Relaxed point defects in TmPt (P63/mmc)

Each is one defect in a periodic cell, named by the atoms that it adds and removes. Nearby atoms may have rearranged, and its site needn't be the most stable one. Unless it was free, the lattice is the bulk crystal's, which may come from another functional.

One Tm vacancy (Pt24Tm23), relaxed in r2SCAN:
47
Lattice="8.5577 0 -5.6336 -4.2789 7.4112 -5.6336 4.2789 7.4112 5.6336" pbc="T T T"
Pt 4.28 7.358 -8.506
Tm 2.178 8.672 -7.125
Tm 6.377 8.667 -7.125
Tm 4.313 4.961 -7.042
Pt 4.265 7.438 -5.651
Pt 2.17 11.115 -5.651
Pt 6.402 11.091 -5.651
Pt 2.13 3.716 -5.64
Pt 6.373 3.734 -5.578
Pt 0.012 7.424 -5.647
Pt 8.541 7.415 -5.647
Pt 8.556 14.769 -5.578
Tm 4.227 2.464 -4.222
Tm -2.108 6.134 -4.222
Tm 2.128 6.183 -4.225
Tm 6.398 6.224 -4.229
Tm 0.052 9.875 -4.229
Tm 4.279 9.882 -4.238
Tm 8.558 9.868 -4.225
Tm 6.387 13.546 -4.229
Pt 6.371 3.731 -2.872
Pt 4.267 0.012 -2.803
Pt -2.123 3.68 -2.799
Pt 2.109 3.704 -2.799
Pt -0.005 7.395 -2.803
Pt 4.265 7.414 -2.81
Pt 8.574 7.415 -2.803
Pt 2.149 11.127 -2.81
Pt 6.422 11.103 -2.81
Tm 8.56 4.895 -1.491
Tm 4.279 4.901 -1.408
Tm 2.136 8.645 -1.408
Tm 6.421 8.645 -1.408
Tm -0.034 12.372 -1.408
Tm 4.279 12.356 -1.408
Tm 2.101 1.26 -1.326
Tm -0.003 4.895 -1.326
Tm 10.738 8.667 -1.326
Pt 4.293 7.414 -0.007
Pt 8.562 7.395 -0.014
Pt 2.135 11.103 -0.007
Pt 2.186 3.731 0.056
Tm 2.16 6.224 1.412
Tm 6.43 6.183 1.408
Tm 4.279 9.882 1.421
Pt 2.185 3.734 2.761
Pt 4.293 7.438 2.834

One Pt vacancy (Pt23Tm24), relaxed in r2SCAN:
47
Lattice="8.5577 0 -5.6336 -4.2789 7.4112 -5.6336 4.2789 7.4112 5.6336" pbc="T T T"
Pt 4.279 7.411 -8.411
Tm 4.293 4.935 -7.014
Tm 2.127 8.637 -7.014
Tm 6.416 8.662 -7.014
Pt 2.139 3.706 -5.634
Pt 6.452 3.656 -5.626
Pt -0.06 7.407 -5.626
Pt 4.279 7.411 -5.589
Pt 6.444 11.171 -5.626
Tm 8.564 2.423 -4.17
Tm 4.297 2.459 -4.23
Tm -2.184 6.194 -4.17
Tm 2.113 6.173 -4.216
Tm 6.434 6.155 -4.216
Tm -0.019 9.872 -4.23
Tm 4.289 9.906 -4.216
Tm 8.559 9.903 -4.23
Tm 6.456 13.617 -4.17
Pt 4.279 0 -2.817
Pt -2.139 3.706 -2.817
Pt 2.134 3.682 -2.826
Pt 6.436 3.689 -2.807
Pt -0.023 7.404 -2.807
Pt 4.279 7.411 -2.817
Pt 8.581 7.418 -2.826
Pt 2.122 11.134 -2.826
Pt 6.424 11.14 -2.807
Tm 2.101 1.206 -1.463
Tm 10.742 8.628 -1.463
Tm -0.007 12.4 -1.463
Tm -0.001 4.919 -1.404
Tm 4.269 4.916 -1.418
Tm 8.577 4.951 -1.404
Tm 6.445 8.65 -1.418
Tm 2.123 8.668 -1.418
Tm 4.261 12.364 -1.404
Pt 2.113 3.652 -0.007
Pt 6.418 3.706 0
Pt 0 7.411 0
Pt 4.279 7.411 -0.045
Pt 8.618 7.416 -0.007
Pt 2.106 11.166 -0.007
Tm 2.141 6.16 1.38
Tm 6.431 6.185 1.38
Tm 4.264 9.888 1.38
Pt 2.139 3.706 2.817
Pt 4.279 7.411 2.778
